Relaxed crystal structures

HfBeGe (P-6m2), relaxed in PBEsol:
{"group": "P-6m2", "cell": {"a": 3.739, "c": 3.569}, "sites": [["Hf", "1a", 0, 0, 0], ["Be", "1d", "1/3", "2/3", 0.5], ["Ge", "1f", "2/3", "1/3", 0.5]]}

Hf3TaBe4Ge4 (P-3m1), relaxed in r2SCAN:
{"group": "P-3m1", "cell": {"a": 3.742, "c": 14.156}, "sites": [["Ta", "1a", 0, 0, 0], ["Hf", "2c", 0, 0, 0.2442], ["Hf", "1b", 0, 0, 0.5], ["Be", "2d", "1/3", "2/3", 0.1152], ["Ge", "2d", "1/3", "2/3", 0.8784], ["Ge", "2d", "1/3", "2/3", 0.3724], ["Be", "2d", "1/3", "2/3", 0.6264]]}

Hf3TaBe4Ge4 (P-6m2), relaxed in r2SCAN:
{"group": "P-6m2", "cell": {"a": 7.493, "c": 3.531}, "sites": [["Ta", "1a", 0, 0, 0], ["Hf", "3j", 0.4998, 0.5002, 0], ["Be", "1f", "2/3", "1/3", 0.5], ["Be", "3k", 0.1657, 0.8343, 0.5], ["Ge", "1d", "1/3", "2/3", 0.5], ["Ge", "3k", 0.8344, 0.1656, 0.5]]}

ScHf3Be4Ge4 (P-3m1), relaxed in PBEsol:
{"group": "P-3m1", "cell": {"a": 3.741, "c": 14.403}, "sites": [["Sc", "1a", 0, 0, 0], ["Hf", "2c", 0, 0, 0.2521], ["Hf", "1b", 0, 0, 0.5], ["Be", "2d", "1/3", "2/3", 0.1318], ["Ge", "2d", "1/3", "2/3", 0.8758], ["Ge", "2d", "1/3", "2/3", 0.3759], ["Be", "2d", "1/3", "2/3", 0.6242]]}

ScHf3Be4Ge4 (P-6m2), relaxed in PBEsol:
{"group": "P-6m2", "cell": {"a": 7.49, "c": 3.595}, "sites": [["Sc", "1a", 0, 0, 0], ["Hf", "3j", 0.5009, 0.4991, 0], ["Be", "1f", "2/3", "1/3", 0.5], ["Be", "3k", 0.1671, 0.8329, 0.5], ["Ge", "1d", "1/3", "2/3", 0.5], ["Ge", "3k", 0.8335, 0.1665, 0.5]]}

Hf3CuBe2Ge3 (P-62m), relaxed in r2SCAN:
{"group": "P-62m", "cell": {"a": 6.607, "c": 3.627}, "sites": [["Hf", "3f", 0.6607, 0, 0], ["Cu", "1b", 0, 0, 0.5], ["Be", "2d", "1/3", "2/3", 0.5], ["Ge", "3g", 0.3416, 0, 0.5]]}

LuHf3Be4Ge4 (P-6m2), relaxed in PBEsol:
{"group": "P-6m2", "cell": {"a": 7.511, "c": 3.636}, "sites": [["Lu", "1a", 0, 0, 0], ["Hf", "3j", 0.5006, 0.4994, 0], ["Be", "1f", "2/3", "1/3", 0.5], ["Be", "3k", 0.1677, 0.8323, 0.5], ["Ge", "1d", "1/3", "2/3", 0.5], ["Ge", "3k", 0.8319, 0.1681, 0.5]]}

LuHf3Be4Ge4 (Fmm2), relaxed in r2SCAN:
{"group": "Fmm2", "cell": {"a": 7.535, "b": 7.367, "c": 13.051}, "sites": [["Lu", "4a", 0, 0, 0], ["Hf", "4a", 0, 0, 0.4996], ["Hf", "8d", 0.2491, 0, 0.2492], ["Be", "8c", 0, 0.2495, 0.1668], ["Be", "8b", 0.25, 0.25, 0.4156], ["Ge", "8c", 0, 0.2505, 0.8322], ["Ge", "8b", 0.25, 0.25, 0.0838]]}

Hf4Be4AlGe3 (P-6m2), relaxed in PBEsol:
{"group": "P-6m2", "cell": {"a": 7.568, "c": 3.529}, "sites": [["Hf", "1a", 0, 0, 0], ["Hf", "3j", 0.5023, 0.4977, 0], ["Be", "1f", "2/3", "1/3", 0.5], ["Be", "3k", 0.1649, 0.8351, 0.5], ["Al", "1d", "1/3", "2/3", 0.5], ["Ge", "3k", 0.8336, 0.1664, 0.5]]}

LuHf3Be4Ge3Si (P-6m2), relaxed in r2SCAN:
{"group": "P-6m2", "cell": {"a": 7.513, "c": 3.667}, "sites": [["Lu", "1a", 0, 0, 0], ["Hf", "3j", 0.4974, 0.5026, 0], ["Be", "1f", "2/3", "1/3", 0.5], ["Be", "3k", 0.1691, 0.8309, 0.5], ["Si", "1d", "1/3", "2/3", 0.5], ["Ge", "3k", 0.832, 0.168, 0.5]]}
